Relaxed crystal structures

AgBe2GaS4 (I-42m), relaxed in r2SCAN:
{"group": "I-42m", "cell": {"a": 5.214, "c": 10.429}, "sites": [["Ag", "2a", 0, 0, 0], ["Be", "4d", 0, 0.5, 0.25], ["Ga", "2b", 0, 0, 0.5], ["S", "8i", 0.2661, 0.2661, 0.1432]]}

AgBe2GaSe4 (I-42m), relaxed in r2SCAN:
{"group": "I-42m", "cell": {"a": 5.503, "c": 10.983}, "sites": [["Ag", "2a", 0, 0, 0], ["Be", "4d", 0, 0.5, 0.25], ["Ga", "2b", 0, 0, 0.5], ["Se", "8i", 0.2632, 0.2632, 0.1419]]}
